Relaxed structures from a DFT study of interstitial H in amorphous In-Ga-Zn oxide (In:Ga:Zn = 5:1:3)

They can include metastable forms and reference structures, such as a clean host or a free molecule. Learned potentials proposed many of the starting structures, and made any amorphous part.

A periodic cell (Ga8HIn40O96Zn24, charge -1), relaxed in r2SCAN:
169
Lattice="12.9703 0 0 0 12.9703 0 0 0 12.9703" pbc="T T T"
In 3.687 5.013 0.113
O 11.719 9.622 0.068
O 7.639 0.961 0.203
O 10.867 3.564 0.18
Ga 4.783 8.328 0.15
O 3.436 2.863 0.314
O 3.422 9.508 0.431
O 12.8 12.086 0.505
In 9.193 2.268 0.707
In 6.172 2.715 0.758
Zn 0.833 0.675 0.921
O 5.714 4.795 0.852
O 9.181 11.288 0.865
O 5.481 12.056 0.855
O 0.907 7.838 1.018
O 9.631 8.027 1.225
O 0.765 2.619 1.532
In 7.43 12.274 1.523
In 11.011 12.253 1.487
In 7.178 6.16 1.565
O 10.605 1.248 1.711
Zn 12.116 3.674 1.74
O 12.235 5.674 1.737
O 5.673 7.734 1.698
O 9.177 5.449 1.825
In 12.809 9.511 1.889
O 2.481 0.485 2.083
O 3.112 5.077 2.212
In 2.88 2.677 2.333
O 7.801 2.918 2.268
Zn 2.964 9.547 2.321
In 9.224 9.713 2.337
O 5.117 1.815 2.402
In 1.201 6.4 2.586
In 4.414 12.587 2.567
In 10.584 6.831 2.766
O 1.367 10.53 2.789
O 11.098 10.572 2.84
O 7.366 10.448 2.866
O 8.374 0.192 3.201
O 2.805 7.697 3.2
Zn 5.877 9.214 3.226
O 12.358 12.928 3.182
In 4.592 6.227 3.279
O 4.393 10.483 3.302
O 12.368 7.9 3.364
O 11.119 3.376 3.455
In 9.057 4.154 3.506
Zn 11.162 1.469 3.636
O 6.723 5.769 3.601
In 1.378 12.441 3.66
In 6.887 1.705 3.794
O 9.203 8.233 3.809
O 0.852 4.929 4.027
O 5.898 12.739 4.153
O 2.801 2.777 4.411
O 10.168 5.667 4.549
O 3.263 12.632 4.538
Zn 12.03 4.616 4.646
O 5.217 7.915 4.597
In 7.796 11.783 4.666
In 11.579 11.67 4.761
O 8.341 2.953 4.991
Ga 2.246 4.41 5.093
O 3.693 5.587 5.168
Zn 6.857 6.972 5.202
In 3.039 7.954 5.246
Ga 12.569 8.35 5.155
O 12.828 10.121 5.431
O 9.674 10.788 5.423
In 4.675 11.201 5.363
O 10.904 0.754 5.491
In 3.912 1.368 5.541
Ga 9.457 8.923 5.468
O 5.804 2.241 5.588
O 0.511 12.693 5.64
O 6.615 10.382 5.672
O 1.005 7.388 5.793
O 10.974 8.086 6.124
O 3.044 9.957 6.105
Zn 6.948 3.787 6.198
Zn 9.42 1.884 6.345
O 8.264 0.08 6.39
O 8.058 8.076 6.417
O 12.054 5.092 6.506
In 10.302 6.184 6.624
O 6.521 5.606 6.67
In 1.274 11.145 6.832
Zn 12.321 0.819 6.904
O 1.755 4.371 6.889
O 5.05 12.629 6.916
O 2.846 1.187 7.24
O 3.282 7.326 7.24
Ga 7.146 9.569 7.235
In 6.619 0.973 7.276
In 4.464 5.633 7.305
Zn 9.513 11.86 7.277
O 7.762 2.664 7.559
In 1.249 6.309 7.658
H 0.508 8.791 7.667
O 10.494 2.716 7.807
Zn 2.527 2.91 7.967
O 4.394 3.699 7.97
In 12.289 3.694 8.029
O 0.41 1.959 8.101
In 3.56 9.237 8.102
O 8.631 10.334 8.075
O 9.234 5.468 8.189
O 5.642 9.526 8.205
O 10.937 12.659 8.322
O 1.04 8.409 8.381
O 2.879 11.276 8.52
In 3.927 0.123 8.698
In 7.302 6.151 8.657
Zn 12.465 11.415 8.683
In 8.93 3.342 9.147
O 12.736 5.438 9.111
O 5.317 6.728 9.072
O 11.009 7.635 9.066
O 5.816 1.112 9.241
O 2.428 5.667 9.414
In 9.611 9.105 9.403
O 7.764 7.958 9.633
In 5.171 3.162 9.806
O 7.091 4.325 9.803
Zn 10.834 5.929 9.787
O 3.067 1.799 9.886
Zn 5.637 8.633 9.928
O 11.536 10.13 9.863
Ga 10.406 0.429 9.997
In 0.815 1.343 10.137
O 8.811 1.364 10.054
In 12.753 8.432 10.066
O 3.615 9.022 10.165
O 0.658 12.169 10.178
Zn 3.926 6.398 10.395
O 11.732 1.506 10.557
O 10.161 4.359 10.591
Ga 1.091 5.263 10.62
In 2.486 10.852 10.569
O 0.48 3.476 10.819
In 7.096 0.735 11.053
O 4.709 4.693 11.187
O 0.636 7.013 11.245
O 4.001 12.184 11.153
O 7.146 11.673 11.28
Zn 11.561 3.19 11.373
O 1.004 9.71 11.399
O 10.427 12.174 11.381
O 9.247 9.233 11.53
Zn 7.647 8.112 11.622
O 5.553 2.013 11.748
Zn 6.629 4.872 11.706
In 12.337 11.207 11.655
In 3.607 1.179 11.915
O 5.969 9.097 11.904
Zn 8.885 11.169 11.868
O 10.936 6.687 12.031
O 1.544 1.174 12.138
Zn 5.448 11.122 12.09
O 3.737 7.021 12.305
O 7.718 6.399 12.444
Zn 2.034 8.29 12.408
O 8.001 3.633 12.543
O 1.59 5.071 12.545
In 9.54 5.158 12.588
Ga 10.475 8.374 12.624
Zn 1.34 3.14 12.668
Zn 12.825 6.401 12.96

A periodic cell (Ga8HIn40O96Zn24, charge -1), relaxed in HSE06:
169
Lattice="12.9703 0 0 0 12.9703 0 0 0 12.9703" pbc="T T T"
In 3.7 5.006 0.103
Ga 4.783 8.308 0.144
O 11.735 9.617 0.085
O 7.631 0.956 0.207
O 10.85 3.548 0.178
O 3.452 2.859 0.312
O 3.42 9.469 0.45
O 12.787 12.12 0.473
In 9.189 2.252 0.696
In 6.181 2.692 0.747
O 5.728 4.761 0.82
Zn 0.866 0.674 0.888
O 9.182 11.285 0.893
O 5.528 12.008 0.913
O 0.906 7.827 1.027
O 9.645 8.049 1.255
O 0.782 2.623 1.517
In 11.028 12.234 1.478
In 7.153 6.126 1.577
In 7.456 12.282 1.553
O 10.559 1.204 1.715
Zn 12.122 3.668 1.714
O 5.667 7.724 1.695
O 9.158 5.447 1.834
O 12.246 5.664 1.754
In 12.797 9.475 1.915
O 2.487 0.479 2.081
O 3.13 5.128 2.188
In 2.877 2.664 2.308
O 7.812 2.906 2.267
Zn 2.953 9.547 2.33
O 5.135 1.803 2.385
In 9.227 9.713 2.371
In 1.224 6.388 2.566
In 4.426 12.594 2.564
In 10.575 6.825 2.758
O 1.346 10.531 2.766
O 11.099 10.569 2.837
O 7.386 10.446 2.908
O 8.357 0.194 3.236
O 2.776 7.71 3.24
Zn 5.86 9.233 3.211
O 12.363 12.905 3.177
In 4.568 6.272 3.29
O 4.377 10.5 3.309
O 11.139 3.34 3.43
O 12.353 7.883 3.374
In 9.104 4.104 3.476
Zn 11.158 1.434 3.625
O 6.661 5.794 3.593
In 1.382 12.426 3.643
In 6.889 1.71 3.789
O 9.232 8.23 3.828
O 0.887 4.947 4.021
O 5.892 12.751 4.152
O 2.841 2.819 4.368
O 10.174 5.635 4.503
O 3.261 12.658 4.516
Zn 12.067 4.588 4.594
O 5.194 7.948 4.603
In 11.579 11.649 4.746
In 7.781 11.787 4.689
O 8.358 2.961 4.985
Ga 2.271 4.428 5.093
O 3.703 5.615 5.184
Zn 6.831 6.994 5.196
Ga 12.548 8.312 5.168
In 3.025 7.969 5.273
O 12.787 10.086 5.415
O 9.673 10.78 5.429
In 4.655 11.229 5.353
O 10.914 0.729 5.49
In 3.924 1.394 5.489
Ga 9.462 8.913 5.489
O 5.814 2.254 5.567
O 0.52 12.641 5.613
O 6.586 10.435 5.712
O 1 7.391 5.83
O 10.957 8.027 6.136
O 3.036 9.975 6.117
Zn 6.961 3.796 6.189
O 8.256 0.083 6.411
Zn 9.424 1.873 6.351
O 8.027 8.109 6.4
O 12.018 5.003 6.456
In 10.297 6.106 6.554
O 6.542 5.623 6.675
In 1.218 11.086 6.826
Zn 12.352 0.78 6.878
O 1.764 4.392 6.88
O 5.028 12.676 6.882
O 2.864 1.298 7.181
Ga 7.144 9.587 7.243
In 6.608 0.987 7.262
In 4.498 5.682 7.298
O 3.3 7.36 7.259
Zn 9.507 11.848 7.286
O 7.738 2.673 7.572
In 1.281 6.312 7.68
H 0.501 8.755 7.685
O 10.47 2.733 7.816
Zn 2.578 2.983 7.989
In 12.289 3.668 8.002
O 4.429 3.768 7.998
O 0.381 1.933 8.096
In 3.578 9.29 8.106
O 8.643 10.313 8.089
O 9.251 5.492 8.162
O 5.652 9.525 8.221
O 10.922 12.645 8.339
O 1.026 8.383 8.402
O 2.901 11.326 8.537
In 3.883 0.185 8.618
In 7.323 6.164 8.658
Zn 12.462 11.412 8.706
O 12.733 5.415 9.061
O 5.337 6.728 9.083
O 5.792 1.123 9.222
In 8.928 3.333 9.15
O 11.016 7.658 9.151
O 2.416 5.649 9.42
In 9.613 9.104 9.434
O 7.786 7.941 9.65
Zn 10.827 5.908 9.721
In 5.247 3.18 9.784
O 7.123 4.346 9.805
O 3.028 1.781 9.85
Zn 5.617 8.637 9.942
O 11.538 10.134 9.894
Ga 10.396 0.419 10.006
In 0.786 1.345 10.131
O 8.799 1.359 10.063
In 12.761 8.447 10.085
O 3.61 9.073 10.154
O 0.649 12.18 10.199
Zn 3.94 6.341 10.383
O 11.712 1.509 10.553
O 10.14 4.377 10.588
Ga 1.072 5.264 10.617
In 2.487 10.889 10.567
O 0.451 3.49 10.816
In 7.088 0.723 11.048
O 4.727 4.661 11.18
O 0.611 7.001 11.243
O 7.142 11.68 11.291
O 3.967 12.182 11.265
Zn 11.535 3.199 11.354
O 1.018 9.72 11.39
O 10.422 12.17 11.388
Zn 7.648 8.101 11.633
O 9.245 9.232 11.553
O 5.561 2.005 11.731
Zn 6.641 4.866 11.725
In 12.336 11.2 11.658
In 3.603 1.206 11.865
O 5.967 9.085 11.909
Zn 8.881 11.17 11.894
O 1.552 1.21 12.112
O 10.926 6.684 12.102
Zn 5.446 11.132 12.123
O 3.756 7.003 12.282
Zn 2.036 8.296 12.409
O 8.015 3.622 12.548
O 1.616 5.068 12.523
O 7.72 6.394 12.473
In 9.537 5.155 12.598
Ga 10.473 8.382 12.648
Zn 1.347 3.152 12.652
Zn 12.809 6.411 12.967
